Relaxed structures from a DFT study of Ga(NMe2)3 adsorbed on α-cristobalite SiO2(101) with 4.9 single silanols per nm²

They can include metastable forms and reference structures, such as a clean host or a free molecule. Learned potentials proposed many of the starting structures, and made any amorphous part.

A slab (C6GaH34N3O64Si32), relaxed in r2SCAN+rVV10 with the first 40 atoms held:
140
Lattice="12.8567 0 0 -2.0524 12.6918 0 0 0 32" pbc="T T F"
H 7.08 2.814 5
H 3.353 5.987 5
H -0.375 9.16 5
H 8.755 12.333 5
H 1.73 0.184 5.474
H 10.859 3.357 5.474
H 7.132 6.53 5.474
H 3.405 9.703 5.474
O 5.86 1.102 6.332
O 2.133 4.275 6.332
O 11.262 7.448 6.332
O 7.535 10.621 6.332
Si 6.589 2.542 6.355
Si 2.862 5.715 6.355
Si -0.866 8.888 6.355
Si 8.264 12.061 6.355
Si 2.254 0.294 6.843
O 9.267 0.518 6.773
Si 11.383 3.467 6.843
O 5.539 3.691 6.773
Si 7.656 6.64 6.843
O 1.812 6.864 6.773
Si 3.929 9.813 6.843
O 10.941 10.037 6.773
O 0 2.816 6.898
O 9.129 5.989 6.898
O 5.402 9.162 6.898
O 1.675 12.335 6.898
Si 5.232 0.017 7.345
O 2.383 1.84 7.29
Si 1.505 3.19 7.345
O 11.512 5.013 7.29
Si 10.634 6.363 7.345
O 7.785 8.186 7.29
Si 6.907 9.536 7.345
O 4.058 11.358 7.29
O 7.806 2.577 7.414
O 4.078 5.75 7.414
O 0.351 8.923 7.414
O 9.48 12.096 7.414
Si 9.109 1.721 7.846
Si 5.379 4.892 7.847
Si 10.773 11.235 7.848
O 10.407 2.679 7.864
O 6.679 5.851 7.863
Si 1.651 8.066 7.857
O 2.955 9.019 7.862
O -0.776 12.187 7.866
O 5.239 0.655 8.83
O 1.54 3.814 8.833
O 10.667 7.006 8.823
O 6.913 10.174 8.831
O 8.951 1.14 9.348
O 5.209 4.29 9.333
O 10.501 10.645 9.323
O 1.477 7.499 9.361
O 9.201 5.341 10.222
O 1.76 11.662 10.228
Si 4.558 0.399 10.274
O 0.103 2.138 10.253
Si 0.889 3.556 10.284
Si 9.998 6.75 10.261
O 5.484 8.524 10.287
Si 6.281 9.928 10.29
O 3.567 1.613 10.645
O -0.134 4.766 10.612
O 8.977 7.951 10.605
O 5.275 11.138 10.669
Si 11.075 10.813 10.826
Si 9.458 1.373 10.867
Si 5.685 4.513 10.863
Si 1.946 7.709 10.902
O -0.321 10.152 10.901
O 7.158 3.897 11.129
O 10.907 0.738 11.154
O 9.563 2.937 11.239
O 5.811 6.083 11.208
O 3.417 7.087 11.15
O -1.636 12.373 11.211
O 2.054 9.264 11.309
O 5.752 0.431 11.383
Si 12.473 1.069 11.376
O 2.026 3.563 11.431
Si 8.7 4.297 11.359
O 11.154 6.747 11.393
Si 4.967 7.447 11.392
O 7.459 9.957 11.401
Si 1.167 10.627 11.35
Si -0.369 5.899 11.745
Si 5.051 12.335 11.715
O 8.38 0.618 11.82
Si 3.37 2.733 11.815
O 4.634 3.754 11.815
O 0.893 6.903 11.837
Si 8.771 9.076 11.752
O 10.057 10.049 11.834
O 8.924 4.968 12.831
O 1.157 11.354 12.76
O -0.128 1.699 12.857
O 5.198 8.049 12.884
H 0.779 1.628 13.189
H 9.836 4.942 13.153
O -0.722 5.19 13.173
H 6.116 8.105 13.18
O 8.416 8.358 13.173
O 4.778 11.74 13.241
H 6.62 1.978 13.346
O 3.13 2.095 13.267
H 8.772 7.474 13.317
H -0.278 4.358 13.369
H 1.746 11.164 13.596
H 5.499 11.314 13.748
H 3.905 1.68 13.784
H 5.743 3.271 14.152
C 6.216 2.295 14.307
H 3.7 9.386 14.412
H 1.995 8.943 14.51
N 5.215 1.341 14.801
H 8.588 0.56 14.889
H 7.049 2.439 15.008
C 2.784 9.545 14.98
N 2.397 10.955 14.965
Ga 3.767 12.243 14.989
H 0.411 10.495 15.461
H 0.826 12.198 15.605
C 8.522 0.028 15.841
C 1.201 11.187 15.773
N 5.376 11.76 15.826
H 4.19 2.803 15.919
H 2.929 9.158 15.997
H 7.426 12.202 15.996
C 4.694 1.844 16.08
H 3.964 1.152 16.504
H 8.43 0.779 16.642
H 5.487 2.007 16.824
H 1.373 11.04 16.847
H 4.495 10.303 17.058
C 5.333 11.001 17.063
H 6.253 10.415 17.185
H 5.238 11.641 17.955

A slab (C6GaH34N3O64Si32), relaxed in r2SCAN+rVV10 with the first 40 atoms held:
140
Lattice="12.8567 0 0 -2.0524 12.6918 0 0 0 32" pbc="T T F"
H 7.08 2.814 5
H 3.353 5.987 5
H -0.375 9.16 5
H 8.755 12.333 5
H 1.73 0.184 5.474
H 10.859 3.357 5.474
H 7.132 6.53 5.474
H 3.405 9.703 5.474
O 5.86 1.102 6.332
O 2.133 4.275 6.332
O 11.262 7.448 6.332
O 7.535 10.621 6.332
Si 6.589 2.542 6.355
Si 2.862 5.715 6.355
Si -0.866 8.888 6.355
Si 8.264 12.061 6.355
Si 2.254 0.294 6.843
O 9.267 0.518 6.773
Si 11.383 3.467 6.843
O 5.539 3.691 6.773
Si 7.656 6.64 6.843
O 1.812 6.864 6.773
Si 3.929 9.813 6.843
O 10.941 10.037 6.773
O 0 2.816 6.898
O 9.129 5.989 6.898
O 5.402 9.162 6.898
O 1.675 12.335 6.898
Si 5.232 0.017 7.345
O 2.383 1.84 7.29
Si 1.505 3.19 7.345
O 11.512 5.013 7.29
Si 10.634 6.363 7.345
O 7.785 8.186 7.29
Si 6.907 9.536 7.345
O 4.058 11.358 7.29
O 7.806 2.577 7.414
O 4.078 5.75 7.414
O 0.351 8.923 7.414
O 9.48 12.096 7.414
Si 9.106 1.72 7.851
O 10.406 2.676 7.865
Si 5.375 4.892 7.864
O 6.682 5.842 7.865
Si 1.649 8.073 7.865
O 2.964 9.009 7.861
Si 10.776 11.236 7.851
O -0.778 12.192 7.863
O 5.304 0.641 8.824
O 1.518 3.822 8.829
O 10.647 6.985 8.832
O 6.966 10.157 8.827
O 10.528 10.654 9.334
O 8.917 1.15 9.355
O 5.164 4.363 9.383
O 1.433 7.602 9.399
O 1.733 11.629 10.133
Si 4.563 0.344 10.226
O 0.004 2.189 10.237
O 9.162 5.327 10.247
O 5.507 8.441 10.21
Si 6.27 9.871 10.239
Si 0.842 3.577 10.269
Si 9.959 6.74 10.264
O 3.571 1.589 10.495
O 5.214 11.065 10.519
O -0.131 4.821 10.61
O 8.942 7.953 10.587
Si 9.359 1.353 10.899
Si 5.573 4.518 10.945
Si 11.033 10.862 10.86
Si 1.857 7.837 10.952
O -0.359 10.248 11.049
O 10.828 0.773 11.194
O 7.069 3.968 11.192
O 3.334 7.211 11.171
O -1.721 12.435 11.22
O 9.414 2.911 11.312
O 5.721 0.337 11.38
Si 12.389 1.129 11.379
O 1.996 3.526 11.4
Si 8.624 4.315 11.401
O 5.626 6.072 11.412
O 11.102 6.751 11.407
Si 4.889 7.505 11.391
O 1.97 9.366 11.449
O 7.389 9.923 11.406
Si 1.137 10.789 11.431
Si 5.009 12.194 11.647
Si 3.3 2.613 11.719
Si 8.729 9.071 11.743
O 8.307 0.507 11.807
Si -0.402 5.933 11.757
O 9.98 10.086 11.826
O 4.553 3.645 11.854
O 0.822 6.979 11.864
O 1.256 11.705 12.709
O -0.187 1.788 12.845
O 5.118 8.332 12.799
H 3.077 0.733 12.913
O 8.878 5.017 12.855
O 2.967 1.722 13.036
H 4.877 10.329 12.954
H 0.736 1.727 13.137
O 4.846 11.304 13.054
H 9.791 4.979 13.174
O -0.733 5.188 13.17
H 6 8.26 13.191
O 8.405 8.329 13.158
H -0.362 4.308 13.3
H 8.712 7.42 13.256
H 6.681 2.361 13.369
H 5.187 1.66 13.994
H 2.186 11.633 13.964
C 6.172 2.026 14.285
H 2.967 9.443 14.398
H 7.035 10.605 14.393
H 8.851 1.741 14.461
H 6.024 2.916 14.915
N 2.599 11.452 14.939
N 6.926 1.012 14.987
H 1.316 9.78 14.954
Ga 4.522 11.921 14.969
C 2.372 9.999 15.121
C 8.256 1.46 15.345
C 6.873 10.382 15.45
H 7.143 9.329 15.607
H 3.986 0.612 15.698
H 0.715 12.011 15.706
N 5.492 10.617 15.827
H 8.799 0.677 15.88
C 1.769 12.242 15.873
H 8.208 2.342 15.999
H 7.589 10.988 16.03
H 2.662 9.69 16.125
H 2.032 12.004 16.905
C 5.281 10.387 17.24
H 5.489 9.339 17.499
H 4.244 10.592 17.523
H 5.924 11.012 17.881

A slab (C6GaH34N3O64Si32), relaxed in r2SCAN+rVV10 with the first 40 atoms held:
140
Lattice="12.8567 0 0 -2.0524 12.6918 0 0 0 32" pbc="T T F"
H 7.08 2.814 5
H 3.353 5.987 5
H -0.375 9.16 5
H 8.755 12.333 5
H 1.73 0.184 5.474
H 10.859 3.357 5.474
H 7.132 6.53 5.474
H 3.405 9.703 5.474
O 5.86 1.102 6.332
O 2.133 4.275 6.332
O 11.262 7.448 6.332
O 7.535 10.621 6.332
Si 6.589 2.542 6.355
Si 2.862 5.715 6.355
Si -0.866 8.888 6.355
Si 8.264 12.061 6.355
Si 2.254 0.294 6.843
O 9.267 0.518 6.773
Si 11.383 3.467 6.843
O 5.539 3.691 6.773
Si 7.656 6.64 6.843
O 1.812 6.864 6.773
Si 3.929 9.813 6.843
O 10.941 10.037 6.773
O 0 2.816 6.898
O 9.129 5.989 6.898
O 5.402 9.162 6.898
O 1.675 12.335 6.898
Si 5.232 0.017 7.345
O 2.383 1.84 7.29
Si 1.505 3.19 7.345
O 11.512 5.013 7.29
Si 10.634 6.363 7.345
O 7.785 8.186 7.29
Si 6.907 9.536 7.345
O 4.058 11.358 7.29
O 7.806 2.577 7.414
O 4.078 5.75 7.414
O 0.351 8.923 7.414
O 9.48 12.096 7.414
Si 9.106 1.72 7.851
O 10.406 2.676 7.865
Si 5.375 4.892 7.863
O 6.682 5.842 7.865
Si 1.649 8.073 7.866
O 2.964 9.009 7.861
Si 10.776 11.236 7.851
O -0.778 12.192 7.863
O 5.303 0.641 8.824
O 1.519 3.821 8.829
O 10.648 6.985 8.832
O 6.967 10.157 8.827
O 10.53 10.654 9.334
O 8.917 1.149 9.355
O 5.164 4.363 9.382
O 1.433 7.604 9.4
O 1.732 11.631 10.136
Si 4.562 0.346 10.226
O 0.002 2.191 10.238
O 9.161 5.329 10.247
O 5.506 8.443 10.21
Si 6.269 9.872 10.239
Si 0.842 3.579 10.27
Si 9.96 6.742 10.264
O 3.571 1.591 10.495
O 5.213 11.067 10.517
O -0.129 4.824 10.61
O 8.944 7.956 10.586
Si 9.359 1.353 10.898
Si 5.573 4.52 10.945
Si 11.034 10.864 10.86
Si 1.858 7.839 10.953
O -0.359 10.25 11.053
O 10.827 0.772 11.194
O 7.069 3.969 11.191
O 3.333 7.212 11.172
O -1.72 12.437 11.218
O 9.413 2.911 11.31
O 5.721 0.34 11.38
Si 12.388 1.13 11.379
O 1.995 3.525 11.402
Si 8.624 4.315 11.401
O 5.626 6.074 11.41
O 11.102 6.752 11.407
Si 4.888 7.506 11.391
O 1.971 9.368 11.45
O 7.388 9.924 11.406
Si 1.138 10.791 11.434
Si 5.008 12.195 11.646
Si 3.301 2.614 11.72
Si 8.729 9.073 11.742
O 8.307 0.506 11.806
Si -0.401 5.935 11.757
O 9.978 10.09 11.826
O 4.552 3.648 11.854
O 0.822 6.982 11.865
O 1.258 11.706 12.713
O -0.188 1.788 12.845
O 5.119 8.332 12.799
H 3.081 0.734 12.914
O 8.878 5.015 12.855
O 2.974 1.723 13.038
H 4.871 10.329 12.952
H 0.734 1.726 13.139
O 4.841 11.304 13.051
H 9.791 4.977 13.174
O -0.732 5.189 13.17
H 6.003 8.262 13.189
O 8.406 8.331 13.158
H -0.361 4.309 13.3
H 8.717 7.423 13.257
H 6.693 2.379 13.354
H 5.205 1.685 13.997
H 2.192 11.651 13.972
C 6.195 2.044 14.275
H 8.874 1.738 14.399
H 2.957 9.462 14.439
H 7.024 10.588 14.366
H 6.062 2.932 14.911
N 2.606 11.483 14.948
N 6.955 1.023 14.962
H 1.311 9.821 14.996
Ga 4.534 11.936 14.963
C 2.369 10.035 15.156
C 8.295 1.46 15.295
C 6.874 10.377 15.427
H 7.136 9.323 15.59
H 4.007 0.659 15.679
H 0.73 12.065 15.718
H 8.843 0.672 15.817
N 5.502 10.63 15.823
C 1.787 12.293 15.873
H 8.267 2.341 15.951
H 7.606 10.98 15.991
H 2.661 9.741 16.163
H 2.055 12.071 16.907
C 5.31 10.418 17.241
H 5.518 9.373 17.509
H 4.279 10.631 17.535
H 5.965 11.048 17.865

A slab (C6GaH34N3O64Si32), relaxed in r2SCAN+rVV10 with the first 40 atoms held:
140
Lattice="12.8567 0 0 -2.0524 12.6918 0 0 0 32" pbc="T T F"
H 7.08 2.814 5
H 3.353 5.987 5
H -0.375 9.16 5
H 8.755 12.333 5
H 1.73 0.184 5.474
H 10.859 3.357 5.474
H 7.132 6.53 5.474
H 3.405 9.703 5.474
O 5.86 1.102 6.332
O 2.133 4.275 6.332
O 11.262 7.448 6.332
O 7.535 10.621 6.332
Si 6.589 2.542 6.355
Si 2.862 5.715 6.355
Si -0.866 8.888 6.355
Si 8.264 12.061 6.355
Si 2.254 0.294 6.843
O 9.267 0.518 6.773
Si 11.383 3.467 6.843
O 5.539 3.691 6.773
Si 7.656 6.64 6.843
O 1.812 6.864 6.773
Si 3.929 9.813 6.843
O 10.941 10.037 6.773
O 0 2.816 6.898
O 9.129 5.989 6.898
O 5.402 9.162 6.898
O 1.675 12.335 6.898
Si 5.232 0.017 7.345
O 2.383 1.84 7.29
Si 1.505 3.19 7.345
O 11.512 5.013 7.29
Si 10.634 6.363 7.345
O 7.785 8.186 7.29
Si 6.907 9.536 7.345
O 4.058 11.358 7.29
O 7.806 2.577 7.414
O 4.078 5.75 7.414
O 0.351 8.923 7.414
O 9.48 12.096 7.414
Si 9.106 1.719 7.851
O 10.406 2.676 7.865
Si 5.375 4.892 7.864
O 6.682 5.842 7.865
Si 1.649 8.073 7.865
O 2.964 9.009 7.861
Si 10.776 11.236 7.851
O -0.779 12.192 7.863
O 5.303 0.641 8.824
O 1.518 3.82 8.83
O 10.646 6.985 8.832
O 6.967 10.157 8.827
O 10.529 10.652 9.333
O 8.918 1.149 9.355
O 5.164 4.365 9.383
O 1.432 7.603 9.399
O 1.733 11.627 10.132
Si 4.563 0.342 10.226
O 0.002 2.19 10.24
O 9.168 5.323 10.249
O 5.512 8.437 10.21
Si 6.272 9.869 10.239
Si 0.843 3.576 10.271
Si 9.962 6.739 10.265
O 3.572 1.587 10.496
O 5.211 11.059 10.52
O -0.128 4.821 10.613
O 8.943 7.95 10.592
Si 9.359 1.348 10.899
Si 5.574 4.518 10.945
Si 11.034 10.861 10.859
Si 1.859 7.837 10.951
O -0.359 10.246 11.049
O 10.828 0.768 11.194
O 7.071 3.968 11.188
O 3.335 7.21 11.166
O -1.718 12.434 11.216
O 9.412 2.906 11.314
O 5.721 0.333 11.38
Si 12.389 1.126 11.379
O 1.996 3.522 11.402
Si 8.626 4.312 11.402
O 5.627 6.07 11.415
O 11.106 6.753 11.407
Si 4.89 7.503 11.39
O 1.973 9.366 11.449
O 7.39 9.923 11.406
Si 1.138 10.788 11.43
Si 5.009 12.189 11.648
Si 3.302 2.611 11.72
Si 8.73 9.071 11.744
O 8.308 0.501 11.807
Si -0.399 5.934 11.758
O 9.981 10.086 11.825
O 4.554 3.644 11.854
O 0.826 6.979 11.865
O 1.255 11.703 12.709
O -0.187 1.782 12.846
O 5.116 8.332 12.799
H 3.081 0.732 12.914
O 8.878 5.011 12.857
O 2.975 1.721 13.039
H 4.873 10.323 12.954
H 0.736 1.72 13.139
O 4.842 11.299 13.055
H 9.79 4.975 13.176
O -0.732 5.191 13.173
H 5.997 8.258 13.193
O 8.406 8.334 13.162
H -0.357 4.313 13.307
H 8.719 7.428 13.265
H 6.704 2.355 13.37
H 5.202 1.671 13.994
H 2.18 11.633 13.967
C 6.19 2.026 14.285
H 2.948 9.44 14.428
H 7.021 10.576 14.399
H 8.868 1.711 14.466
H 6.052 2.918 14.915
N 2.591 11.458 14.944
N 6.933 1.005 14.99
H 1.297 9.795 14.974
Ga 4.517 11.916 14.97
C 2.354 10.009 15.142
C 8.267 1.441 15.349
C 6.86 10.37 15.46
H 7.132 9.321 15.634
H 3.989 0.629 15.684
H 0.711 12.036 15.706
N 5.479 10.608 15.834
H 8.8 0.655 15.889
C 1.766 12.262 15.87
H 8.227 2.326 15.998
H 7.576 10.986 16.029
H 2.638 9.71 16.15
H 2.028 12.033 16.904
C 5.271 10.405 17.252
H 5.49 9.365 17.532
H 4.233 10.607 17.532
H 5.91 11.049 17.88

A slab (C6GaH34N3O64Si32), relaxed in r2SCAN+rVV10 with the first 40 atoms held:
140
Lattice="12.8567 0 0 -2.0524 12.6918 0 0 0 32" pbc="T T F"
H 7.08 2.814 5
H 3.353 5.987 5
H -0.375 9.16 5
H 8.755 12.333 5
H 1.73 0.184 5.474
H 10.859 3.357 5.474
H 7.132 6.53 5.474
H 3.405 9.703 5.474
O 5.86 1.102 6.332
O 2.133 4.275 6.332
O 11.262 7.448 6.332
O 7.535 10.621 6.332
Si 6.589 2.542 6.355
Si 2.862 5.715 6.355
Si -0.866 8.888 6.355
Si 8.264 12.061 6.355
Si 2.254 0.294 6.843
O 9.267 0.518 6.773
Si 11.383 3.467 6.843
O 5.539 3.691 6.773
Si 7.656 6.64 6.843
O 1.812 6.864 6.773
Si 3.929 9.813 6.843
O 10.941 10.037 6.773
O 0 2.816 6.898
O 9.129 5.989 6.898
O 5.402 9.162 6.898
O 1.675 12.335 6.898
Si 5.232 0.017 7.345
O 2.383 1.84 7.29
Si 1.505 3.19 7.345
O 11.512 5.013 7.29
Si 10.634 6.363 7.345
O 7.785 8.186 7.29
Si 6.907 9.536 7.345
O 4.058 11.358 7.29
O 7.806 2.577 7.414
O 4.078 5.75 7.414
O 0.351 8.923 7.414
O 9.48 12.096 7.414
Si 5.373 4.896 7.845
Si 1.647 8.067 7.845
Si 9.104 1.72 7.862
O 10.411 2.669 7.865
O 6.684 5.839 7.868
O 2.954 9.016 7.865
Si 10.779 11.236 7.858
O -0.775 12.193 7.863
O 5.272 0.657 8.823
O 1.519 3.813 8.836
O 10.717 6.963 8.831
O 6.967 10.15 8.835
O 5.115 4.357 9.349
O 1.409 7.502 9.336
O 8.892 1.201 9.381
O 10.59 10.665 9.356
O 5.539 8.441 10.217
O 1.762 11.652 10.2
Si 4.613 0.367 10.259
O 0.103 2.141 10.285
Si 0.877 3.563 10.293
O 9.245 5.32 10.279
Si 10.049 6.732 10.274
Si 6.329 9.857 10.286
O 9.047 7.964 10.524
O 3.598 1.572 10.618
O 5.293 11.059 10.609
O -0.129 4.767 10.662
Si 1.947 7.694 10.846
Si 9.355 1.367 10.929
Si 5.642 4.518 10.862
Si 11.055 10.845 10.9
O 7.115 3.895 10.99
O 3.413 7.042 10.984
O 10.837 0.766 11.122
O -0.31 10.258 11.117
O 2.083 9.254 11.257
Si 1.235 10.628 11.348
O -1.708 12.41 11.298
O 5.769 0.35 11.386
Si 12.384 1.106 11.4
O 9.43 2.913 11.41
O 2.063 3.567 11.399
Si 8.626 4.316 11.393
O 5.732 6.052 11.388
O 11.191 6.725 11.419
Si 4.926 7.478 11.369
O 7.46 9.839 11.437
Si 5.038 12.176 11.749
Si 3.372 2.695 11.755
Si -0.319 5.911 11.803
O 0.938 6.927 11.844
Si 8.801 8.973 11.778
O 10.034 10.036 11.85
O 8.332 0.514 11.856
O 4.64 3.705 11.855
O 5.019 8.222 12.781
O 1.46 11.343 12.802
O 12.534 1.771 12.878
O 8.696 5.013 12.861
H 8.753 5.984 12.916
O 8.656 8.06 13.083
H 4.846 10.457 13.144
H 0.574 1.903 13.207
O 3.093 1.986 13.197
H 2.361 11.289 13.152
O 4.701 11.415 13.154
H 3.287 1.042 13.256
O -0.396 5.264 13.285
H 11.867 4.518 13.41
H 5.192 5.492 13.376
H 2.948 6.101 13.683
H 7.912 8.148 13.856
H 2.639 8.758 13.911
H 3.216 4.445 14.278
N 4.924 5.704 14.336
C 3.458 5.498 14.434
Ga 5.267 7.732 14.535
H 6.593 10.228 14.644
H 6.708 4.759 14.935
N 7.047 8.198 15.032
C 2.624 8.78 15.003
H 5.255 3.749 15.071
C 5.654 4.757 15.205
H 1.864 8.054 15.34
H 2.272 9.775 15.311
H 3.122 5.81 15.422
C 7.115 9.624 15.387
H 8.164 9.942 15.403
N 3.94 8.512 15.534
H 7.882 6.37 15.666
C 7.793 7.401 16.006
H 8.809 7.801 16.097
H 5.539 5.053 16.248
H 6.675 9.836 16.369
H 7.341 7.405 17.006
C 3.987 8.557 16.974
H 4.999 8.36 17.338
H 3.314 7.822 17.449
H 3.689 9.547 17.353

A slab (C6GaH34N3O64Si32), relaxed in r2SCAN+rVV10 with the first 40 atoms held:
140
Lattice="12.8567 0 0 -2.0524 12.6918 0 0 0 32" pbc="T T F"
H 7.08 2.814 5
H 3.353 5.987 5
H -0.375 9.16 5
H 8.755 12.333 5
H 1.73 0.184 5.474
H 10.859 3.357 5.474
H 7.132 6.53 5.474
H 3.405 9.703 5.474
O 5.86 1.102 6.332
O 2.133 4.275 6.332
O 11.262 7.448 6.332
O 7.535 10.621 6.332
Si 6.589 2.542 6.355
Si 2.862 5.715 6.355
Si -0.866 8.888 6.355
Si 8.264 12.061 6.355
Si 2.254 0.294 6.843
O 9.267 0.518 6.773
Si 11.383 3.467 6.843
O 5.539 3.691 6.773
Si 7.656 6.64 6.843
O 1.812 6.864 6.773
Si 3.929 9.813 6.843
O 10.941 10.037 6.773
O 0 2.816 6.898
O 9.129 5.989 6.898
O 5.402 9.162 6.898
O 1.675 12.335 6.898
Si 5.232 0.017 7.345
O 2.383 1.84 7.29
Si 1.505 3.19 7.345
O 11.512 5.013 7.29
Si 10.634 6.363 7.345
O 7.785 8.186 7.29
Si 6.907 9.536 7.345
O 4.058 11.358 7.29
O 7.806 2.577 7.414
O 4.078 5.75 7.414
O 0.351 8.923 7.414
O 9.48 12.096 7.414
Si 10.774 11.237 7.849
Si 9.107 1.721 7.851
O 10.406 2.679 7.862
Si 5.376 4.887 7.854
O 6.677 5.846 7.866
Si 1.654 8.071 7.866
O 2.96 9.017 7.86
O -0.778 12.19 7.864
O 5.287 0.674 8.807
O 1.515 3.828 8.829
O 10.668 7.004 8.822
O 6.91 10.141 8.84
O 5.174 4.288 9.344
O 10.508 10.667 9.336
O 8.936 1.166 9.359
O 1.501 7.571 9.403
Si 4.556 0.426 10.219
O 9.096 5.412 10.213
Si 9.941 6.794 10.236
O 1.707 11.714 10.153
O -0.015 2.232 10.258
Si 0.833 3.614 10.27
Si 6.217 10.001 10.286
O 5.393 8.603 10.363
O 3.535 1.66 10.465
O 8.949 8.036 10.523
O 5.267 11.272 10.538
O -0.134 4.871 10.591
Si 9.351 1.43 10.901
Si 5.58 4.518 10.893
Si 11.017 10.896 10.856
Si 1.87 7.853 10.963
O -0.374 10.284 11.028
O 10.807 0.823 11.236
O 9.472 3.01 11.233
O 7.07 3.977 11.2
O 5.636 6.099 11.211
O -1.745 12.468 11.213
O 5.688 0.477 11.373
Si 12.371 1.165 11.394
O 1.977 3.576 11.414
Si 8.619 4.369 11.365
O 11.064 6.776 11.401
O 3.323 7.247 11.356
O 1.96 9.405 11.378
O 7.391 9.995 11.411
Si 1.125 10.818 11.402
Si 4.902 7.511 11.458
Si 3.296 2.67 11.705
Si -0.425 5.974 11.738
Si 8.716 9.12 11.699
Si 4.978 12.336 11.739
O 8.263 0.704 11.84
O 4.545 3.705 11.841
O 9.98 10.115 11.842
O 0.782 7.04 11.86
O 1.23 11.657 12.741
O 8.886 5.077 12.821
H 3.116 0.806 12.938
O -0.175 1.809 12.863
O 2.988 1.784 13.035
O 5.326 8.034 12.961
H 0.758 1.765 13.125
H 9.805 5.034 13.12
H 8.708 7.39 13.125
H 6.293 8.075 13.063
O 8.378 8.298 13.083
O 4.816 11.524 13.093
O -0.744 5.221 13.153
H -0.384 4.333 13.263
H 3.066 9.014 13.721
H 1.947 11.173 13.848
H 6.947 10.697 14.035
H 1.382 8.977 14.254
H 6.37 1.975 14.511
C 2.395 9.278 14.536
H 4.803 1.197 14.742
H 5.204 9.264 14.666
N 2.436 10.735 14.767
Ga 4.233 11.517 14.793
C 6.872 10.348 15.063
H 7.514 9.477 15.199
C 5.727 1.475 15.254
N 5.456 9.995 15.341
H 2.677 8.73 15.438
H 0.544 10.8 15.687
H 7.181 11.143 15.74
H 8.364 1.086 15.823
N 6.36 0.316 15.877
C 1.569 11.119 15.894
H 5.468 2.22 16.018
H 1.59 12.199 16.021
C 7.603 0.694 16.52
C 5.29 9.472 16.709
H 1.908 10.655 16.823
H 5.931 8.602 16.87
H 4.253 9.188 16.875
H 5.987 12.541 17.059
H 7.413 1.481 17.261
H 5.559 10.249 17.423
